Relaxed structures: amorphous SiO2/HfO2 with an oxide layer of 50% Tc and 50% Ti

Each slab has the added oxide between SiO2 below and HfO2 above. Learned potentials melted, quenched and relaxed it. DFT then relaxed only its middle, for up to 12 steps.

A slab (Hf24O118Si24Tc4Ti4), relaxed in r2SCAN:
174
Lattice="10.5 0 0 0 10.5 0 0 0 31" pbc="T T F"
O 9.453 3.037 5.443
O 6.88 1.986 5.453
O 0.9 5.006 5.546
O 8.8 5.603 5.667
O 7.811 8.13 5.688
O 8.746 0.333 5.826
O 3.539 5.602 5.844
O 6.226 5.941 5.946
Si 8.409 1.913 6.029
O 4.389 0.881 6.105
Si 9.922 4.499 6.063
O 1.839 7.519 6.057
O 4.967 3.49 6.152
Si 2.026 5.938 6.31
Si 7.684 6.596 6.289
Si 5.539 1.998 6.376
O 10.185 8.838 6.375
Si 8.664 9.329 6.436
O 2.057 10.131 6.357
Si 4.941 5.082 6.463
Si 1.22 8.806 6.8
Si 3.386 0.126 7.147
O 8.416 2.32 7.6
O 10.035 4.465 7.692
O 3.985 9.291 7.833
O 5.978 1.661 7.922
O 1.813 5.718 7.911
O 7.998 6.759 7.904
O 8.048 9.364 7.956
O 4.933 5.23 8.066
O 3.024 1.074 8.39
O 1.264 8.725 8.421
O 1.68 3.224 8.489
Si 0.859 4.606 8.606
O 5.887 7.891 8.615
Si 7.259 2.281 8.715
Si 7.469 8.053 8.756
Si 4.512 8.521 9.134
Si 2.828 2.394 9.259
O 6.738 3.724 9.309
Si 5.252 4.416 9.436
O 4.175 3.23 9.483
O 3.227 7.673 9.753
Si 1.736 8.403 9.88
O 7.811 1.392 9.973
O 0.459 4.813 10.144
O 8.102 7.848 10.22
O 5.024 9.667 10.217
O 0.359 7.786 10.524
O 2.051 9.772 10.67
O 10.311 1.714 10.813
O 2.411 2.004 10.756
O 5.074 5.343 10.77
Si 8.905 0.977 11.099
Si 9.415 8.306 11.065
O 9.311 9.901 11.102
Si 1.141 1.911 11.721
Si 0.371 4.723 11.76
O 5.22 7.778 11.808
Si 5.212 9.385 11.806
O 9.31 4.871 12.21
Si 5.08 6.222 12.159
Si 2.381 9.891 12.248
O 1.279 5.935 12.265
O 0.942 3.352 12.422
O 9.21 7.62 12.535
O 8.431 1.321 12.616
O 6.547 9.852 12.564
O 3.953 10.094 12.565
O 1.48 0.663 12.742
O 2.029 8.416 12.834
O 6.451 5.83 12.949
O 3.69 6.205 13.047
Ti 8.275 6.066 13.086
Si 2.181 6.824 13.248
Ti 7.696 0.104 13.771
O 8.887 9.44 14.457
O 8.88 6.338 14.725
O 1.383 6.869 14.658
Hf 10.114 7.886 14.865
O 6.786 0.858 15.161
O 2.165 3.909 15.226
O 1.082 9.672 15.249
O 4.294 5.561 15.785
O 7.229 4.373 15.851
O 3.497 8.638 16.161
O 3.08 0.818 16.304
Tc 3.034 4.672 16.448
Tc 2.345 9.823 16.414
O 9.215 3.01 16.905
O 10.164 7.912 16.902
O 8.745 0.319 17.049
Ti 7.037 0.884 16.955
Tc 8.051 4.149 17.284
O 9.194 5.533 17.421
O 3.676 3.486 17.469
O 1.947 5.761 17.46
O 6.794 2.627 17.836
O 6.193 10.101 17.825
O 6.676 5.943 17.914
O 1.526 9.617 18.021
Hf 9.592 9.476 18.122
Hf 0.29 6.316 18.321
O 0.93 2.61 18.552
O 8.2 8.627 19.225
O 7.934 4.252 19.367
Ti 6.444 6.028 19.549
O 10.299 0.187 19.616
O 0.064 7.916 19.619
O 7.787 0.916 19.714
O 0.034 4.876 19.653
O 5.251 1.047 19.822
O 5.41 4.41 19.812
O 5.629 7.831 19.844
Hf 6.538 9.741 19.809
O 2.349 1.104 19.937
O 2.541 4.247 19.89
Hf 6.696 2.643 19.962
Tc 1.581 2.773 20.078
O 2.65 7.754 20.065
Hf 1.495 9.431 20.187
O 7.946 6.307 20.88
Hf 9.195 4.658 21.093
Hf 9.138 0.777 21.204
Hf 9.192 7.93 21.227
Hf 3.993 0.95 21.335
O 0.279 2.667 21.34
Hf 4.129 4.297 21.316
Hf 4.169 8.015 21.257
O 8.242 2.74 21.385
O 8.027 9.633 21.529
O 2.901 9.757 21.565
O 2.874 2.672 21.682
O 5.371 9.729 21.675
O 5.415 2.731 21.754
O 4.879 6.146 21.758
O 10.334 6.252 21.846
O 0.141 9.565 21.769
O 4.158 0.944 23.405
O 9.407 0.941 23.401
O 4.157 4.441 23.405
O 9.406 4.436 23.397
O 4.157 7.941 23.404
O 9.405 7.94 23.397
O 1.437 0.94 23.596
O 6.687 0.946 23.599
O 1.437 4.442 23.592
O 6.686 4.443 23.599
O 1.436 7.941 23.597
O 6.686 7.944 23.604
Hf 0.322 2.69 23.878
Hf 5.571 2.694 23.888
Hf 0.324 6.189 23.879
Hf 5.574 6.193 23.889
Hf 0.324 9.691 23.881
Hf 5.575 9.695 23.887
Hf 2.91 0.94 24.988
Hf 8.161 0.943 24.988
Hf 2.908 4.441 24.988
Hf 8.162 4.441 24.986
Hf 2.91 7.94 24.989
Hf 8.164 7.941 24.989
O 1.765 2.693 25.404
O 4.207 2.691 25.365
O 7.016 2.694 25.413
O 9.459 2.692 25.357
O 1.765 6.19 25.409
O 4.208 6.192 25.363
O 7.018 6.192 25.415
O 9.46 6.189 25.354
O 1.765 9.692 25.41
O 4.208 9.69 25.36
O 7.018 9.697 25.414
O 9.46 9.686 25.357

A slab (Hf24O118Si24Tc4Ti4), relaxed in r2SCAN:
174
Lattice="10.5 0 0 0 10.5 0 0 0 31" pbc="T T F"
O 8.882 0.385 5.141
O 0.942 1.291 5.234
O 3.593 0.827 5.368
O 0.524 9.231 5.363
O 6.196 0.616 5.453
O 0.556 6.672 5.595
Si 10.387 0.167 5.721
O 7.774 2.646 5.934
O 2.601 3.229 5.876
Si 7.65 1.052 5.986
Si 2.325 1.642 5.977
O 9.667 4.363 6.092
O 2.803 8.039 6.1
Si 1.197 8.036 6.216
O 5.389 7.23 6.283
Si 4.857 0.524 6.351
O 7.023 5.058 6.356
Si 8.195 3.984 6.713
O 4.294 5.002 6.688
Si 0.125 5.529 6.661
Si 5.708 5.776 6.944
Si 4.173 8.086 6.96
Si 2.924 4.26 7.091
O 4.696 9.592 7.053
O 10.269 0.291 7.331
O 1.544 5.079 7.321
O 7.701 0.554 7.538
O 2.305 1.253 7.58
O 4.858 1.587 7.609
O 9.619 6.216 7.755
O 0.794 8.129 7.813
O 8.791 8.791 8.235
Si 8.999 10.402 8.241
O 8.339 3.732 8.309
Si 3.509 1.893 8.487
O 3.242 3.494 8.496
O 5.988 5.991 8.532
O 3.883 7.493 8.454
Si 9.894 7.629 8.492
Si 4.757 6.583 9.469
O 10.458 3.123 9.742
O 9.245 0.375 9.785
Si 8.895 3.681 9.824
O 3.908 1.326 9.891
O 10.05 7.362 10.068
O 3.774 5.507 10.187
O 8.037 2.532 10.641
O 8.822 5.095 10.624
O 5.363 7.572 10.584
O 5.895 10.332 10.837
O 1.702 1.096 10.937
Si 0.843 2.502 10.983
Si 3.217 0.572 11.114
Si 8.887 1.216 11.137
O 3.503 9.478 11.196
O 1.884 3.702 11.318
Si 9.397 6.49 11.276
Si 5.105 8.993 11.273
Si 3.094 4.802 11.486
O 10.153 1.905 11.931
O 8.31 7.413 12.047
O 8.163 0.249 12.239
O 4.292 3.936 12.162
O 4.026 1.219 12.412
O 0.045 6.134 12.354
O 2.608 5.948 12.488
Hf 6.221 0.493 12.756
O 5.712 8.932 12.805
Si 4.316 2.694 13.156
Si 1.324 6.586 13.252
O 1.523 8.21 13.317
O 5.855 2.356 13.548
Hf 7.968 8.671 13.548
O 8.302 3.186 13.894
O 3.236 2.745 14.338
O 9.656 9.021 14.398
O 1.759 0.501 14.471
O 6.903 10.244 14.519
O 6.015 4.664 14.566
O 4.267 6.904 14.591
Ti 0.972 9.325 14.651
O 1.154 6.056 14.765
O 7.174 7.259 14.806
Tc 7.143 3.503 15.06
Si 2.875 1.398 15.217
O 4.245 0.551 15.352
Tc 5.581 7.13 15.6
O 6.616 2.122 16.049
O 1.63 8.515 16.106
Hf 5.876 0.189 16.346
O 8.047 4.362 16.313
O 5.356 8.642 16.442
O 0.048 0.1 16.536
Hf 1.445 6.618 16.636
O 2.477 1.942 16.683
O 5.587 5.943 16.789
O 2.931 5.427 17.009
O 7.863 9.974 17
O 10.183 6.07 17.305
O 0.155 3.234 17.653
Ti 9.398 4.543 17.651
Tc 9.364 10.399 17.726
Ti 1.663 2.36 18.21
O 5.518 0.37 18.276
O 7.453 6.861 18.474
O 9.201 1.352 18.566
O 5.084 4.169 18.798
Hf 3.543 5.42 18.846
O 9.731 9.201 18.929
O 2.022 6.872 19.093
O 1.681 0.873 19.233
O 4.813 7.14 19.175
O 2.322 3.731 19.323
O 8.706 4.712 19.261
Tc 6.462 7.158 19.779
O 7.245 1.986 19.855
O 6.631 8.94 19.937
Hf 5.973 0.434 20.184
Hf 6.014 3.535 20.342
O 10.111 7.134 20.474
O 6.295 5.614 20.638
O 4.782 1.962 20.756
O 10.306 3.287 20.937
O 10.165 0.552 20.999
Ti 8.934 1.922 21.034
Hf 1.716 7.223 21.015
Hf 1.78 0.107 21.108
Hf 9.365 5.326 21.075
O 3.291 5.448 21.088
Hf 9.295 8.948 21.055
O 3.158 9.034 21.111
Hf 1.813 3.829 21.297
O 7.814 7.316 21.346
O 7.735 0.152 21.392
O 7.819 3.72 21.489
O 2.347 1.943 21.723
O 0.703 8.933 21.67
O 0.789 5.489 21.79
O 5.283 0.131 22.368
O 5.292 3.763 22.407
O 5.276 7.257 22.48
Hf 4.146 1.925 22.921
O 8.736 1.922 22.971
O 8.707 5.506 23.021
Hf 4.198 8.929 23.037
O 8.733 8.96 23.027
O 2.854 0.122 23.14
O 2.89 3.832 23.131
Hf 4.283 5.535 23.066
O 2.797 7.208 23.075
Hf 7.207 0.22 23.391
Hf 7.207 3.719 23.388
Hf 7.207 7.223 23.387
O 6.317 1.97 24.013
O 0.292 3.71 24.044
O 6.319 5.471 24.006
O 0.292 7.216 24.047
O 6.317 8.97 24.014
O 0.291 0.214 24.055
Hf 9.731 5.469 24.747
Hf 9.729 1.968 24.76
Hf 9.729 8.969 24.756
O 3.37 1.966 24.933
O 3.372 5.47 24.932
O 3.374 8.969 24.944
Hf 2.044 0.214 24.986
Hf 2.043 3.715 24.98
Hf 2.044 7.217 24.982
O 8.513 0.214 25.113
O 8.515 3.718 25.107
O 8.513 7.213 25.103
O 1.004 1.969 25.829
O 1.004 5.464 25.82
O 1.003 8.963 25.828

A slab (Hf24O118Si24Tc4Ti4), relaxed in r2SCAN:
174
Lattice="10.5 0 0 0 10.5 0 0 0 31" pbc="T T F"
O 8.595 2.858 5.377
O 10.207 0.818 5.641
O 0.786 3.398 5.553
O 5.875 2.416 5.698
O 2.65 5.409 5.715
O 3.262 2.797 5.851
O 3.583 8.041 5.925
O 1.741 9.798 5.917
Si 10.053 2.413 5.979
O 4.184 0.282 6.137
Si 7.246 3.088 6.278
Si 2.167 3.931 6.256
O 9.866 8.601 6.335
Si 4.482 1.883 6.382
O 5.073 6.066 6.489
Si 3.532 6.531 6.529
O 7.477 7.368 6.527
Si 3.209 9.513 6.513
Si 0.245 10.005 6.451
O 7.181 4.684 6.56
Si 6.567 6.095 7.064
Si 8.673 8.107 7.359
O 10.048 2.59 7.589
O 7.49 2.323 7.687
O 2.063 4.099 7.891
O 4.572 2.184 7.971
O 2.935 6.519 8.049
O 0.291 10.341 8.041
O 3.147 9.309 8.115
O 8.343 9.506 8.154
Si 8.811 2.454 8.609
O 8.938 7.068 8.628
O 6.499 6.269 8.684
Si 2.335 5.307 8.961
Si 9.527 10.202 9.051
Si 4.883 1.653 9.442
O 4.916 0.036 9.508
O 9.018 1.154 9.533
O 8.805 3.759 9.522
Si 3.693 9.48 9.607
Si 7.675 6.801 9.677
O 0.975 5.714 9.758
O 6.287 2.176 10.043
O 3.4 4.964 10.157
O 9.983 9.394 10.341
O 4.281 8.166 10.364
O 7.346 8.211 10.401
O 3.732 2.143 10.473
O 2.49 10.033 10.548
O 7.821 5.682 10.848
Si 8.563 4.241 11.035
Si 0.556 5.797 11.338
O 7.219 0.223 11.521
Si 6.779 1.789 11.552
O 9.986 4.63 11.712
O 0.014 7.261 11.703
Si 3.367 5.143 11.783
Si 10.148 8.821 11.837
Si 7.283 9.114 11.762
O 7.827 3.03 11.862
Si 4.501 7.959 11.977
Si 3.901 2.177 12.088
O 1.873 5.558 12.236
Si 2.376 10.052 12.173
O 4.36 6.356 12.253
O 5.447 1.849 12.499
O 3.645 3.722 12.531
O 5.937 8.544 12.485
O 8.693 8.898 12.565
O 0.833 9.688 12.566
O 2.882 1.034 12.692
O 3.354 8.86 12.721
O 8.208 1.143 13.899
O 0.157 2.16 14.954
Tc 8.91 1.933 15.203
O 8.176 3.416 15.431
O 1.369 7.194 15.361
O 7.612 6.615 15.536
O 0.502 4.695 15.778
Ti 1.352 2.984 16.288
O 2.535 1.337 16.387
O 2.716 4.273 16.542
Tc 1.516 5.983 16.499
O 8.738 0.961 16.622
O 5.757 4.978 16.673
O 5.484 7.855 16.689
Tc 6.593 6.514 16.85
O 3.185 6.494 17.19
O 4.651 10.228 17.431
O 4.594 2.518 17.505
Tc 3.63 1.094 17.737
O 0.801 2.82 17.866
O 0.661 6.4 17.91
Hf 4.138 4.677 18.15
O 7.621 6.667 18.243
Hf 3.91 8.219 18.225
O 2.43 9.716 18.321
O 7.199 2.233 18.516
O 7.141 10.01 18.463
Ti 8.427 0.954 18.625
O 10.067 10.222 18.73
O 5.115 6.301 18.777
O 2.812 1.618 19.183
O 2.541 4.637 19.546
Ti 0.992 9.768 19.619
O 9.54 2.161 19.674
O 2.782 7.531 19.703
O 4.95 3.905 19.828
O 5.075 8.523 19.841
O 5.18 0.949 20.042
Hf 1.041 2.862 20.001
O 10.492 4.655 20.073
O 0.232 8.02 20.129
Ti 6.441 9.888 20.057
O 7.431 4.599 20.156
Hf 1.282 6.242 20.332
Hf 6.659 6.48 20.307
Hf 6.586 2.695 20.39
O 7.753 0.631 20.615
O 0.913 0.877 20.601
O 7.556 8.361 20.598
O 2.726 9.725 21.304
Hf 3.809 0.924 21.547
Hf 9.484 1.199 21.546
O 2.672 2.751 21.458
Hf 3.816 4.388 21.491
Hf 9.037 4.51 21.532
Hf 3.838 8.064 21.509
Hf 9.291 7.964 21.584
O 2.702 6.158 21.779
O 5.26 6.323 21.775
O 8.067 6.293 21.799
O 8.005 2.789 21.861
O 5.197 2.774 22.042
O 0.062 2.921 22
O 0.038 6.304 22.022
O 10.059 9.78 22.045
O 5.194 9.773 22.051
O 4.055 1.042 23.661
O 9.306 1.048 23.655
O 4.052 4.545 23.659
O 9.3 4.547 23.656
O 4.054 8.046 23.662
O 9.303 8.039 23.659
O 6.583 1.042 23.848
O 6.579 4.542 23.849
O 6.581 8.043 23.85
O 1.331 1.041 23.857
O 1.329 4.542 23.861
O 1.331 8.036 23.86
Hf 0.216 2.791 24.143
Hf 5.465 2.791 24.14
Hf 0.215 6.289 24.149
Hf 5.465 6.292 24.139
Hf 0.218 9.789 24.142
Hf 5.464 9.792 24.143
Hf 2.802 1.039 25.246
Hf 8.052 1.042 25.238
Hf 2.803 4.54 25.247
Hf 8.049 4.541 25.24
Hf 2.802 8.038 25.249
Hf 8.05 8.041 25.241
O 4.095 2.791 25.612
O 9.343 2.794 25.611
O 4.098 6.292 25.615
O 9.344 6.291 25.62
O 4.096 9.794 25.618
O 9.344 9.795 25.609
O 1.654 2.79 25.673
O 6.902 2.792 25.666
O 1.656 6.289 25.679
O 6.903 6.292 25.664
O 1.654 9.788 25.672
O 6.903 9.792 25.667

A slab (Hf24O118Si24Tc4Ti4), relaxed in r2SCAN:
174
Lattice="10.5 0 0 0 10.5 0 0 0 31" pbc="T T F"
O 2.804 2.815 5.445
O 8.186 3.61 5.426
O 5.684 2.677 5.592
O 4.209 0.537 5.656
O 9.304 6.249 5.683
O 7.726 0.898 5.81
O 0.268 4.088 5.766
O 0.856 7.983 5.867
Si 4.201 2.12 6.018
Si 7.235 2.443 6.101
Si 9.264 4.665 6.099
O 8.827 8.846 6.109
O 6.186 9.282 6.088
O 3.549 8.567 6.176
Si 1.425 3.113 6.337
Si 9.853 7.605 6.419
Si 4.667 9.713 6.477
Si 7.643 9.903 6.502
O 0.707 1.694 6.73
Si 2.077 8.446 6.851
O 1.689 9.894 7.456
O 4.124 2.274 7.624
O 7.365 2.613 7.723
O 1.978 3.761 7.722
O 8.797 4.752 7.654
Si 0.971 0.713 8.013
O 10.065 7.369 8.045
O 2.145 7.383 8.084
O 4.688 10.034 8.065
O 7.71 10.076 8.112
Si 2.926 2.761 8.591
Si 7.881 3.848 8.641
O 10.11 0.345 8.776
O 6.522 4.868 8.834
O 1.993 1.491 9.021
Si 0.854 7.152 9.048
O 5.714 7.594 9.241
Si 4.971 9.082 9.39
Si 8.786 10.175 9.41
O 0.684 5.764 9.83
Si 6.067 6.08 9.845
O 3.396 3.496 9.949
O 0.997 8.389 10.038
O 8.466 3.638 10.105
O 3.584 9.044 10.236
O 5.929 10.008 10.262
O 9.276 8.95 10.383
O 8.134 0.69 10.53
O 4.646 5.702 10.578
O 7.405 6.04 10.858
Si 3.633 4.56 11.15
Si 6.695 0.49 11.233
Si 8.264 4.712 11.336
O 6.058 1.959 11.437
Si 0.659 5.687 11.461
Si 0.218 8.682 11.482
O 2.175 5.073 11.769
Si 3.238 9.333 11.799
O 9.795 4.86 11.894
O 0.323 7.133 12.109
O 1.67 9.37 12.102
O 4.511 3.864 12.353
O 3.948 0.166 12.548
Si 5.933 3.123 12.544
O 7.294 4.025 12.45
O 4.336 8.357 12.643
O 9.809 9.479 12.671
O 6.567 10.222 12.694
Si 5.098 9.696 13.25
Si 9.21 9.882 14.046
O 6.057 2.533 14.075
O 8.723 0.942 14.21
O 8.144 8.863 14.688
O 5.284 9.544 14.844
O 3.627 6.085 14.876
Ti 7.418 1.886 15.061
O 7.619 4.957 15.226
O 0.048 9.873 15.161
O 1.684 1.672 15.338
O 6.012 6.997 15.677
Hf 6.768 9.052 16.053
Tc 0.917 0.499 16.23
O 6.828 0.682 16.263
Tc 4.499 6.357 16.268
O 10.159 4.451 16.442
O 8.187 2.739 16.55
Tc 8.43 4.88 16.677
O 4.101 1.964 17.026
O 2.34 5.722 17.041
O 8.909 6.572 17.058
O 8.586 9.747 17.127
O 2.07 10.133 17.103
O 4.961 4.949 17.241
O 4.09 7.684 17.314
O 10.351 1.285 17.384
Ti 0.723 5.818 17.41
O 5.124 10.047 17.817
Hf 8.193 1.106 17.924
O 6.863 8.06 18.013
O 7.409 4.646 18.126
O 0.523 7.621 18.083
Tc 4.706 1.165 18.348
Hf 8.954 8.352 18.503
O 6.336 1.852 18.73
O 0.48 4.831 18.982
O 10.438 9.729 19.108
Hf 5.268 8.258 19.236
Hf 5.589 4.617 19.278
O 3.384 0.813 19.4
Ti 1.417 8.609 19.465
O 3.229 8.733 19.517
O 8.979 2.146 19.565
O 4.289 3.227 19.643
O 8.077 10.041 19.632
O 4.591 6.302 19.747
O 9.222 6.713 19.902
Hf 0.115 0.962 20.307
O 1.468 2.299 20.479
O 5.404 9.9 20.483
Ti 0.27 5.526 20.561
O 1.366 7.154 20.665
O 6.976 4.553 20.79
O 6.61 7.755 20.756
O 1.49 9.985 20.929
Hf 8.073 2.799 21.335
Hf 3.065 3.095 21.308
Hf 3.467 10.057 21.294
O 1.812 4.835 21.374
Hf 3.209 6.41 21.378
Hf 7.99 6.522 21.432
Hf 7.303 9.816 21.421
O 6.941 1.307 21.604
O 9.442 4.811 21.778
O 3.975 1.379 21.931
O 9.592 1.358 21.918
O 4.253 4.766 21.903
O 4.009 8.191 21.946
O 8.844 8.33 21.932
O 2.91 3.021 23.518
O 8.161 3.029 23.521
O 2.916 6.527 23.517
O 8.164 6.526 23.523
O 2.914 10.033 23.521
O 8.165 10.026 23.522
O 0.189 3.027 23.717
O 5.439 3.024 23.715
O 0.191 6.525 23.711
O 5.441 6.527 23.718
O 0.191 10.026 23.719
O 5.443 10.027 23.712
Hf 4.324 1.275 24.005
Hf 9.577 1.276 24.005
Hf 4.328 4.775 24.001
Hf 9.575 4.776 24.006
Hf 4.329 8.277 24.003
Hf 9.577 8.275 24.006
Hf 1.662 3.025 25.105
Hf 6.91 3.025 25.105
Hf 1.663 6.524 25.1
Hf 6.914 6.525 25.108
Hf 1.663 10.026 25.107
Hf 6.912 10.026 25.105
O 0.514 1.276 25.533
O 2.956 1.277 25.481
O 5.763 1.275 25.531
O 8.204 1.278 25.476
O 0.516 4.778 25.53
O 2.957 4.775 25.471
O 5.765 4.775 25.53
O 8.207 4.777 25.48
O 0.516 8.273 25.531
O 2.957 8.277 25.473
O 5.766 8.279 25.533
O 8.207 8.276 25.479

A slab (Hf24O118Si24Tc4Ti4), relaxed in r2SCAN:
174
Lattice="10.5 0 0 0 10.5 0 0 0 31" pbc="T T F"
O 7.322 1.73 5.435
O 6.641 9.567 5.515
O 9.236 10.458 5.544
O 7.495 7.1 5.701
O 0.609 8.67 5.66
O 7.77 4.581 5.753
O 1.306 0.767 5.903
Si 7.697 0.242 5.987
O 10.034 6.24 5.966
O 4.83 7.526 6.102
O 2.22 6.694 6.16
Si 6.352 8.117 6.247
Si 0.179 10.134 6.198
Si 7.357 3.101 6.341
Si 8.454 5.959 6.343
O 3.028 2.708 6.374
O 4.219 4.967 6.463
Si 0.727 7.261 6.461
Si 3.73 6.478 6.727
O 5.844 3.1 6.959
Si 1.938 1.7 7.076
Si 4.263 3.494 7.13
O 8.655 2.882 7.27
O 7.672 0.173 7.621
O 6.643 8.289 7.83
O 0.143 10.117 7.828
O 0.671 2.4 7.876
O 8.443 6.073 7.976
O 0.541 7.594 8.061
O 2.887 0.908 8.162
O 3.634 6.554 8.325
Si 9.725 2.888 8.458
Si 7.491 9.409 8.63
O 3.903 3.24 8.722
Si 0.024 8.908 8.909
O 10.012 4.357 9.092
O 8.912 8.825 9.168
Si 9.107 5.679 9.408
Si 3.45 1.87 9.478
O 9.081 1.936 9.626
Si 3.767 6.792 9.844
O 6.601 9.749 9.89
O 4.66 1.038 10.139
O 10.232 6.476 10.256
O 4.133 8.305 10.266
O 0.827 9.107 10.303
O 4.89 5.795 10.424
O 2.345 6.391 10.438
O 7.87 5.734 10.468
O 2.575 2.483 10.754
Si 5.849 0.238 10.886
Si 8.42 2 11.109
Si 0.982 6.094 11.208
O 7.011 1.247 11.361
O 8.126 3.505 11.499
O 1.101 4.559 11.72
Si 7.716 4.994 11.904
Si 4.167 8.609 11.871
Si 1.171 8.804 11.889
Si 2.379 3.552 12.01
Si 4.791 5.638 12.03
O 9.548 1.411 12.095
O 5.244 9.809 12.086
O 2.704 9.178 12.241
O 3.673 4.508 12.329
O 0.894 7.264 12.328
O 6.23 5.141 12.52
O 4.47 7.162 12.601
O 0.269 9.723 12.827
O 8.685 5.446 13.136
Si 9.87 0.435 13.311
O 2.098 2.785 13.407
O 8.441 10.247 13.819
O 7.677 3.29 14.101
O 10.473 1.165 14.598
O 10.405 3.975 14.59
Tc 8.735 4.391 14.792
Hf 1.331 2.499 15.194
O 2.917 8.846 15.439
O 8.567 6.034 15.613
O 6.643 9.223 15.591
Tc 8.113 9.963 15.602
O 2.642 1.122 15.825
O 7.701 1.22 15.823
O 9.331 8.702 15.751
O 5.847 5.061 16.19
O 8.571 3.648 16.434
O 1.021 6.981 16.462
Tc 2.722 10.001 16.645
Ti 9.731 6.948 16.715
O 1.764 3.963 16.828
O 0.117 2.047 17.088
O 5.804 7.554 17.14
Ti 8.795 1.897 17.239
O 1.296 9.651 17.508
O 8.722 10.377 17.503
Tc 5.713 5.965 17.598
O 4.056 9.894 17.663
Hf 1.782 5.822 17.853
O 3.944 5.547 17.991
O 8.718 7.703 18.034
O 10.219 5.621 18.157
Ti 1.297 2.886 18.346
O 7.187 5.518 18.454
O 2.643 1.795 18.561
O 8.214 2.24 18.856
Hf 9.216 9.306 19.291
O 2.05 4.331 19.457
O 2.3 6.893 19.587
O 5.56 0.669 19.742
Hf 8.91 6.224 19.696
O 0.013 0.389 19.841
O 10.455 3.123 19.766
O 5.221 6.824 19.774
O 10.378 7.736 19.859
Hf 3.888 1.605 20.142
O 4.83 3.694 20.055
Hf 3.779 5.475 20.237
Ti 9.153 1.778 20.415
O 7.922 7.906 20.398
O 8.226 0.007 20.572
O 2.975 10.41 20.744
O 7.557 5.352 21.026
Hf 1.159 7.197 21.309
Hf 6.446 0.369 21.413
O 2.366 2.306 21.419
Hf 1.121 3.835 21.369
Hf 6.32 7.227 21.355
Hf 1.266 0.375 21.47
O 7.679 2.289 21.458
Hf 6.315 3.792 21.452
O 10.303 5.664 21.49
O 2.393 5.492 21.751
O 5.586 9.048 21.885
O 5.146 1.977 21.959
O 10.358 2.046 21.968
O 5.119 5.525 21.962
O 0.454 9.052 21.965
O 1.135 0.303 23.583
O 6.384 0.303 23.572
O 1.134 3.801 23.579
O 6.382 3.806 23.572
O 1.135 7.307 23.578
O 6.383 7.302 23.57
O 3.856 0.306 23.765
O 9.109 0.304 23.772
O 3.853 3.804 23.764
O 9.108 3.805 23.772
O 3.857 7.304 23.772
O 9.106 7.307 23.767
Hf 4.973 2.056 24.052
Hf 10.225 2.055 24.064
Hf 4.97 5.553 24.054
Hf 10.22 5.557 24.057
Hf 4.973 9.056 24.052
Hf 10.225 9.054 24.063
Hf 2.391 0.303 25.163
Hf 7.637 0.302 25.158
Hf 2.386 3.802 25.162
Hf 7.634 3.804 25.159
Hf 2.386 7.304 25.163
Hf 7.634 7.303 25.157
O 1.092 2.055 25.54
O 6.34 2.057 25.525
O 1.089 5.558 25.53
O 6.336 5.555 25.529
O 1.095 9.053 25.538
O 6.341 9.055 25.526
O 3.536 2.054 25.581
O 8.781 2.054 25.585
O 3.531 5.55 25.582
O 8.779 5.556 25.581
O 3.537 9.057 25.581
O 8.783 9.052 25.585
